Relaxed surfaces of Ti5Al8B26 (P6/mmm)

Miller indices refer to the conventional cell with roughly a = 3.0 Å, c = 42.3 Å. A slab's termination, or an adsorbate's site, needn't be the most stable one. Unless it was free, the lattice is the bulk crystal's, which may come from another functional.

A (0001) slab (16 Al, 52 B and 10 Ti atoms), relaxed in r2SCAN with the first 64 atoms held:
78
Lattice="3.0037 0 0 0 5.2026 0 0 0 57.0356" pbc="T T F"
B 1.502 0.867 12.249
B 0 1.734 12.249
B 0 3.468 12.249
B 1.502 4.335 12.249
Al 0 0 13.888
Al 1.502 2.601 13.888
B 1.502 0.867 15.512
B 0 1.734 15.512
B 0 3.468 15.512
B 1.502 4.335 15.512
Al 0 0 17.155
Al 1.502 2.601 17.155
B 1.502 0.867 18.773
B 0 1.734 18.773
B 0 3.468 18.773
B 1.502 4.335 18.773
Al 0 0 20.435
Al 1.502 2.601 20.435
B 1.502 0.867 22.021
B 0 1.734 22.021
B 0 3.468 22.021
B 1.502 4.335 22.021
Ti 0 0 23.704
Ti 1.502 2.601 23.704
B 1.502 0.867 25.307
B 0 1.734 25.307
B 0 3.468 25.307
B 1.502 4.335 25.307
Ti 0 0 26.916
Ti 1.502 2.601 26.916
B 1.502 0.867 28.536
B 0 1.734 28.536
B 0 3.468 28.536
B 1.502 4.335 28.536
Ti 0 0 30.153
Ti 1.502 2.601 30.153
B 1.502 0.867 31.771
B 0 1.734 31.771
B 0 3.468 31.771
B 1.502 4.335 31.771
Ti 0 0 33.391
Ti 1.502 2.601 33.391
B 1.502 0.867 35
B 0 1.734 35
B 0 3.468 35
B 1.502 4.335 35
Ti 0 0 36.603
Ti 1.502 2.601 36.603
B 1.502 0.867 38.285
B 0 1.734 38.285
B 0 3.468 38.285
B 1.502 4.335 38.285
Al 0 0 39.872
Al 1.502 2.601 39.872
B 1.502 0.867 41.534
B 0 1.734 41.534
B 0 3.468 41.534
B 1.502 4.335 41.534
Al 0 0 43.152
Al 1.502 2.601 43.152
B 1.502 0.867 44.795
B 0 1.734 44.795
B 0 3.468 44.795
B 1.502 4.335 44.795
Al 0 0 7.451
B 0 1.73 9.004
B 0 3.472 9.004
B 1.502 0.872 9.065
B 1.502 4.331 9.065
Al 1.502 2.601 10.507
Al 0 0 10.593
Al 1.502 2.601 46.445
Al 0 0 46.532
B 1.502 0.871 48.037
B 0 1.728 47.979
B 0 3.474 47.979
B 1.502 4.332 48.037
Al 1.502 2.601 49.591

A (0001) slab (8 Al, 26 B and 5 Ti atoms), relaxed in r2SCAN with the first 30 atoms held:
39
Lattice="3.0037 0 0 -1.5019 2.6013 0 0 0 55.4078" pbc="T T F"
B 1.502 0.867 12.249
B 0 1.734 12.249
Al 0 0 13.888
B 1.502 0.867 15.512
B 0 1.734 15.512
Al 0 0 17.155
B 1.502 0.867 18.773
B 0 1.734 18.773
Al 0 0 20.435
B 1.502 0.867 22.021
B 0 1.734 22.021
Ti 0 0 23.704
B 1.502 0.867 25.307
B 0 1.734 25.307
Ti 0 0 26.916
B 1.502 0.867 28.536
B 0 1.734 28.536
Ti 0 0 30.153
B 1.502 0.867 31.771
B 0 1.734 31.771
Ti 0 0 33.391
B 1.502 0.867 35
B 0 1.734 35
Ti 0 0 36.603
B 1.502 0.867 38.285
B 0 1.734 38.285
Al 0 0 39.872
B 1.502 0.867 41.534
B 0 1.734 41.534
Al 0 0 43.152
Al 0 0 7.222
B 1.502 0.867 9.002
B 0 1.734 9.002
Al 0 0 10.588
B 1.502 0.867 44.746
B 0 1.734 44.746
Al 0 0 46.524
B 1.502 0.867 47.962
B 0 1.734 47.962
